Relaxed structures: Fd-3m PrMg2(100) on P63mc CdS(10-10)

3 cells of PrMg2(100) on 4 of CdS(10-10), with [001] along [1-210]; the film is strained by +3.7% and −4.5% in the plane and +0.6% along its normal. The learned potential PET-MAD placed the film on the substrate, for up to three pairs of terminations. DFT then relaxed up to 6 Å on each side of the interface, with the rest of the substrate held and the rest of the film rigid, and the same atoms of each slab alone.

The interface (48 Cd, 36 Mg, 18 Pr and 48 S atoms), relaxed in r2SCAN+rVV10:
150
Lattice="-8.2985 0 0 -4.1492 -13.5215 0 0 0 46.08" pbc="T T F"
S -10.373 -9.503 6.529
S -6.224 -9.503 6.529
S -6.224 -2.742 6.529
S -2.075 -2.742 6.529
Cd -10.37 -7.217 7.281
Cd -6.221 -7.217 7.281
Cd -6.221 -0.456 7.281
Cd -2.071 -0.456 7.281
Cd -8.298 -10.157 7.769
Cd -4.149 -10.157 7.769
Cd -8.298 -3.396 7.769
Cd -4.149 -3.396 7.769
S -8.297 -12.747 7.918
S -4.147 -12.747 7.918
S -8.297 -5.986 7.918
S -4.147 -5.986 7.918
S -8.298 -9.345 10.235
S -4.149 -9.345 10.235
S -8.298 -2.584 10.235
S -4.149 -2.584 10.235
Cd -8.298 -6.808 10.337
Cd -4.149 -6.808 10.337
Cd -8.298 -0.048 10.337
Cd -4.149 -0.048 10.337
S -10.373 -12.679 11.461
S -6.224 -12.679 11.461
Cd -10.373 -10.138 11.461
Cd -6.224 -10.138 11.461
S -6.224 -5.918 11.461
S -2.075 -5.918 11.461
Cd -6.224 -3.378 11.461
Cd -2.075 -3.378 11.461
Cd -10.373 -13.519 13.857
Cd -6.224 -13.519 13.857
S -10.373 -9.299 13.857
S -6.224 -9.299 13.857
Cd -6.224 -6.758 13.857
Cd -2.075 -6.758 13.857
S -6.224 -2.538 13.857
S -2.075 -2.538 13.857
S -8.298 -12.679 15.055
S -4.149 -12.679 15.055
Cd -8.299 -10.138 15.055
Cd -4.149 -10.138 15.055
S -8.298 -5.918 15.055
S -4.149 -5.918 15.055
Cd -8.299 -3.378 15.055
Cd -4.149 -3.378 15.055
Cd -8.299 -13.519 17.45
Cd -4.149 -13.519 17.45
S -8.299 -9.299 17.45
S -4.149 -9.299 17.45
Cd -8.299 -6.758 17.45
Cd -4.149 -6.758 17.45
S -8.298 -2.538 17.45
S -4.149 -2.538 17.45
S -10.373 -12.679 18.648
S -6.224 -12.679 18.648
Cd -10.373 -10.138 18.648
Cd -6.224 -10.138 18.648
S -6.224 -5.918 18.648
S -2.075 -5.918 18.648
Cd -6.224 -3.378 18.648
Cd -2.075 -3.378 18.648
Cd -10.373 -13.519 21.043
Cd -6.224 -13.519 21.043
S -10.373 -9.299 21.043
S -6.224 -9.299 21.043
Cd -6.224 -6.758 21.043
Cd -2.075 -6.758 21.043
S -6.224 -2.538 21.043
S -2.075 -2.538 21.043
S -4.142 -5.754 22.016
S -8.291 -5.874 22.076
S -8.309 -12.692 22.222
Cd -8.304 -10.146 22.219
S -4.162 -12.649 22.337
Cd -8.318 -3.335 22.295
Cd -4.149 -10.082 22.392
Cd -4.149 -3.216 22.386
Cd -8.021 -7.193 24.18
Cd -3.928 -6.782 24.226
Cd -4.799 -0.236 24.343
S -8.065 -2.478 24.625
Cd -4.311 -13.499 24.725
S -8.197 -9.634 24.672
S -4.1 -9.252 24.84
S -3.972 -2.521 24.866
S -10.03 -6.025 25.322
S -6.155 -5.9 25.321
S -10.442 -12.994 26.263
Cd -6.144 -3.439 26.277
Mg -8.978 -11.112 26.525
S -6.037 -12.971 26.635
Cd -10.325 -8.394 26.557
Mg -1.06 -2.634 26.665
Mg -5.057 -7.32 27.005
Cd -3.011 -4.632 27.238
Cd -7.116 -9.121 27.281
Pr -4.165 -10.735 27.379
Pr -8.186 -5.919 27.635
Pr -4.075 -1.305 27.61
Mg -7.2 -11.578 28.938
Mg -7.19 -2.61 28.922
Mg -0.938 -0.365 28.89
Mg -9.346 -9.423 29.026
Mg -5.12 -4.835 29.049
Mg -3.035 -7.031 29.099
Pr -10.253 -12.676 29.931
Pr -6.104 -8.222 30.04
Pr -1.976 -3.607 29.972
Mg -5.07 -11.589 31.009
Mg -3.046 -0.297 31.029
Mg -3.035 -9.367 31.12
Mg -9.224 -7.078 31.1
Mg -7.21 -4.814 31.088
Mg -5.095 -2.524 31.051
Pr -8.205 -1.413 32.172
Pr -8.223 -10.49 32.277
Pr -4.058 -5.937 32.305
Mg -11.339 -11.574 33.285
Mg -5.115 -9.321 33.285
Mg -7.19 -7.067 33.285
Mg -9.264 -4.814 33.285
Mg -3.04 -2.56 33.285
Mg -5.115 -0.306 33.285
Pr -6.15 -12.703 34.345
Pr -10.3 -8.196 34.345
Pr -6.15 -3.688 34.345
Mg -9.262 -11.584 35.471
Mg -7.192 -9.336 35.471
Mg -5.113 -7.077 35.471
Mg -3.042 -4.829 35.471
Mg -0.964 -2.57 35.471
Mg -7.192 -0.322 35.471
Pr -4.089 -10.425 36.599
Pr -8.238 -5.918 36.599
Pr -4.089 -1.411 36.599
Mg -9.32 -9.367 37.633
Mg -5.171 -4.86 37.633
Mg -1.022 -0.353 37.633
Mg -7.174 -11.562 37.765
Mg -3.025 -7.055 37.765
Mg -7.174 -2.547 37.765
Pr -10.415 -12.637 38.591
Pr -6.266 -8.13 38.591
Pr -2.116 -3.623 38.591
Mg -3.33 -9.553 39.613
Mg -7.48 -5.045 39.613
Mg -3.33 -0.538 39.613

The strained slab of Fd-3m PrMg2(100) alone (36 Mg and 18 Pr atoms), relaxed in r2SCAN+rVV10:
54
Lattice="-8.2985 0 0 -4.1492 -13.5215 0 0 0 25.92" pbc="T T F"
Mg -9.552 -11.841 6.635
Mg -5.408 -7.339 6.637
Mg -1.258 -2.829 6.636
Pr -4.129 -10.386 7.705
Pr -8.281 -5.877 7.704
Pr -4.131 -1.37 7.705
Mg -9.179 -9.304 8.47
Mg -5.031 -4.799 8.47
Mg -0.882 -0.291 8.47
Mg -7.187 -11.606 8.598
Mg -3.039 -7.1 8.598
Mg -7.188 -2.593 8.598
Pr -10.27 -12.69 9.682
Pr -6.121 -8.182 9.684
Pr -1.972 -3.676 9.683
Mg -5.078 -11.598 10.771
Mg -2.988 -9.336 10.771
Mg -9.228 -7.09 10.771
Mg -7.138 -4.828 10.771
Mg -5.079 -2.583 10.771
Mg -2.989 -0.321 10.771
Pr -8.187 -10.457 11.924
Pr -4.037 -5.949 11.924
Pr -8.187 -1.442 11.924
Mg -11.299 -11.584 12.965
Mg -5.075 -9.33 12.965
Mg -7.15 -7.077 12.965
Mg -9.224 -4.823 12.965
Mg -3 -2.569 12.965
Mg -5.075 -0.316 12.965
Pr -6.111 -12.712 14.025
Pr -10.26 -8.205 14.025
Pr -6.111 -3.698 14.025
Mg -9.222 -11.594 15.152
Mg -7.152 -9.346 15.152
Mg -5.073 -7.087 15.152
Mg -3.003 -4.838 15.152
Mg -0.924 -2.579 15.152
Mg -7.152 -0.331 15.152
Pr -4.049 -10.435 16.279
Pr -8.198 -5.927 16.279
Pr -4.049 -1.42 16.279
Mg -9.28 -9.376 17.314
Mg -5.131 -4.869 17.314
Mg -0.982 -0.362 17.314
Mg -7.134 -11.571 17.445
Mg -2.985 -7.064 17.445
Mg -7.134 -2.557 17.445
Pr -10.375 -12.646 18.271
Pr -6.226 -8.139 18.271
Pr -2.076 -3.632 18.271
Mg -3.291 -9.562 19.293
Mg -7.44 -5.055 19.293
Mg -3.291 -0.547 19.293

The interface (48 Cd, 36 Mg, 18 Pr and 48 S atoms), relaxed in r2SCAN+rVV10:
150
Lattice="-8.2985 0 0 -4.1492 -13.5215 0 0 0 46.08" pbc="T T F"
S -10.373 -9.503 6.641
S -6.224 -9.503 6.641
S -6.224 -2.742 6.641
S -2.075 -2.742 6.641
Cd -10.37 -7.217 7.393
Cd -6.221 -7.217 7.393
Cd -6.221 -0.456 7.393
Cd -2.071 -0.456 7.393
Cd -8.298 -10.157 7.881
Cd -4.149 -10.157 7.881
Cd -8.298 -3.396 7.881
Cd -4.149 -3.396 7.881
S -8.297 -12.747 8.03
S -4.147 -12.747 8.03
S -8.297 -5.986 8.03
S -4.147 -5.986 8.03
S -8.298 -9.345 10.346
S -4.149 -9.345 10.346
S -8.298 -2.584 10.346
S -4.149 -2.584 10.346
Cd -8.298 -6.808 10.449
Cd -4.149 -6.808 10.449
Cd -8.298 -0.048 10.449
Cd -4.149 -0.048 10.449
S -10.373 -12.679 11.573
S -6.224 -12.679 11.573
Cd -10.373 -10.138 11.573
Cd -6.224 -10.138 11.573
S -6.224 -5.918 11.573
S -2.075 -5.918 11.573
Cd -6.224 -3.378 11.573
Cd -2.075 -3.378 11.573
Cd -10.373 -13.519 13.968
Cd -6.224 -13.519 13.968
S -10.373 -9.299 13.968
S -6.224 -9.299 13.968
Cd -6.224 -6.758 13.968
Cd -2.075 -6.758 13.968
S -6.224 -2.538 13.968
S -2.075 -2.538 13.968
S -8.298 -12.679 15.166
S -4.149 -12.679 15.166
Cd -8.299 -10.138 15.166
Cd -4.149 -10.138 15.166
S -8.298 -5.918 15.166
S -4.149 -5.918 15.166
Cd -8.299 -3.378 15.166
Cd -4.149 -3.378 15.166
Cd -8.299 -13.519 17.562
Cd -4.149 -13.519 17.562
S -8.299 -9.299 17.562
S -4.149 -9.299 17.562
Cd -8.299 -6.758 17.562
Cd -4.149 -6.758 17.562
S -8.298 -2.538 17.562
S -4.149 -2.538 17.562
S -10.373 -12.679 18.76
S -6.224 -12.679 18.76
Cd -10.373 -10.138 18.76
Cd -6.224 -10.138 18.76
S -6.224 -5.918 18.76
S -2.075 -5.918 18.76
Cd -6.224 -3.378 18.76
Cd -2.075 -3.378 18.76
Cd -10.373 -13.519 21.155
Cd -6.224 -13.519 21.155
S -10.373 -9.299 21.155
S -6.224 -9.299 21.155
Cd -6.224 -6.758 21.155
Cd -2.075 -6.758 21.155
S -6.224 -2.538 21.155
S -2.075 -2.538 21.155
S -8.292 -12.543 22.104
S -4.156 -12.625 22.297
Cd -4.149 -3.395 22.289
Cd -8.301 -10.011 22.381
S -4.15 -5.926 22.382
Cd -8.294 -3.428 22.407
Cd -4.144 -10.054 22.456
S -8.294 -5.99 22.502
Cd -4.049 -0.132 24.274
Cd -0.054 -0.138 24.576
S -4.13 -2.623 24.667
S -8.389 -9.429 24.786
Cd -4.193 -6.556 24.787
S -8.393 -2.679 24.845
S -4.127 -9.208 24.862
Cd -8.195 -6.943 24.906
S -10.282 -12.823 25.591
S -6.268 -12.845 25.786
Cd -6.315 -10.217 26.088
Cd -6.144 -2.045 26.168
S -6.225 -6.208 26.508
S -2.085 -6.243 26.515
Cd -10.172 -10.198 26.621
Cd -2.62 -2.397 26.803
Pr -8.238 -4.215 27.288
Pr -4.276 -8.281 27.579
Pr -8.38 -12.998 27.665
Mg -5.074 -11.729 28.461
Mg -9.409 -7.47 28.585
Mg -3.108 -5.01 28.577
Mg -7.488 -0.764 28.581
Mg -7.388 -9.68 28.681
Mg -5.168 -2.799 28.714
Pr -6.293 -6.186 29.735
Pr -10.428 -10.634 29.871
Pr -2.128 -1.874 29.894
Mg -7.292 -11.88 30.795
Mg -5.241 -9.57 30.798
Mg -3.18 -7.337 30.783
Mg -9.359 -5.141 30.754
Mg -7.312 -2.928 30.785
Mg -5.264 -0.601 30.822
Pr -4.211 -12.996 31.685
Pr -8.344 -8.441 31.795
Pr -4.191 -4.047 31.827
Mg -9.388 -11.874 32.983
Mg -3.164 -9.62 32.983
Mg -5.239 -7.367 32.983
Mg -7.313 -5.113 32.983
Mg -1.089 -2.86 32.983
Mg -3.164 -0.606 32.983
Pr -6.276 -10.747 34.075
Pr -2.127 -6.24 34.075
Pr -6.276 -1.733 34.075
Mg -11.448 -11.886 35.171
Mg -9.402 -9.617 35.176
Mg -7.299 -7.379 35.171
Mg -5.252 -5.11 35.176
Mg -3.149 -2.872 35.171
Mg -1.103 -0.602 35.176
Pr -8.354 -12.997 36.366
Pr -4.204 -8.49 36.366
Pr -8.354 -3.983 36.366
Mg -5.211 -11.863 37.346
Mg -9.36 -7.356 37.346
Mg -5.211 -2.849 37.346
Mg -7.347 -9.634 37.353
Mg -3.197 -5.127 37.353
Mg -7.347 -0.62 37.353
Pr -10.425 -10.764 38.425
Pr -6.275 -6.257 38.425
Pr -2.126 -1.75 38.425
Mg -7.268 -11.921 39.452
Mg -5.272 -9.582 39.451
Mg -3.119 -7.413 39.452
Mg -9.421 -5.075 39.451
Mg -7.268 -2.906 39.452
Mg -5.272 -0.567 39.451

The strained slab of Fd-3m PrMg2(100) alone (36 Mg and 18 Pr atoms), relaxed in r2SCAN+rVV10:
54
Lattice="-8.2985 0 0 -4.1492 -13.5215 0 0 0 25.6" pbc="T T F"
Pr -8.336 -13.003 7.028
Pr -4.175 -8.513 7.031
Pr -8.335 -3.988 7.03
Mg -5.157 -11.881 7.769
Mg -7.347 -9.636 7.772
Mg -9.303 -7.368 7.774
Mg -3.206 -5.131 7.772
Mg -5.164 -2.862 7.771
Mg -7.357 -0.617 7.772
Pr -10.405 -10.757 8.876
Pr -6.255 -6.249 8.882
Pr -2.106 -1.742 8.877
Mg -7.286 -11.897 9.989
Mg -5.228 -9.617 9.991
Mg -3.134 -7.39 9.992
Mg -9.377 -5.109 9.991
Mg -7.284 -2.883 9.991
Mg -5.227 -0.601 9.988
Pr -4.182 -13.01 11.133
Pr -8.331 -8.499 11.138
Pr -4.181 -4.001 11.138
Mg -9.368 -11.883 12.16
Mg -3.144 -9.63 12.16
Mg -5.219 -7.376 12.16
Mg -7.294 -5.123 12.16
Mg -1.07 -2.869 12.16
Mg -3.144 -0.615 12.16
Pr -6.256 -10.757 13.252
Pr -2.107 -6.249 13.252
Pr -6.256 -1.742 13.252
Mg -11.428 -11.896 14.348
Mg -7.279 -7.388 14.348
Mg -3.13 -2.881 14.348
Mg -9.382 -9.626 14.353
Mg -5.233 -5.119 14.353
Mg -1.084 -0.612 14.353
Pr -8.334 -13.006 15.543
Pr -4.185 -8.499 15.543
Pr -8.334 -3.992 15.543
Mg -5.191 -11.873 16.524
Mg -7.327 -9.643 16.53
Mg -9.34 -7.366 16.524
Mg -3.178 -5.136 16.53
Mg -5.191 -2.858 16.524
Mg -7.327 -0.629 16.53
Pr -10.405 -10.774 17.602
Pr -6.256 -6.267 17.602
Pr -2.107 -1.759 17.602
Mg -7.249 -11.93 18.629
Mg -5.252 -9.591 18.628
Mg -3.1 -7.423 18.629
Mg -9.402 -5.084 18.628
Mg -7.249 -2.916 18.629
Mg -5.252 -0.577 18.628
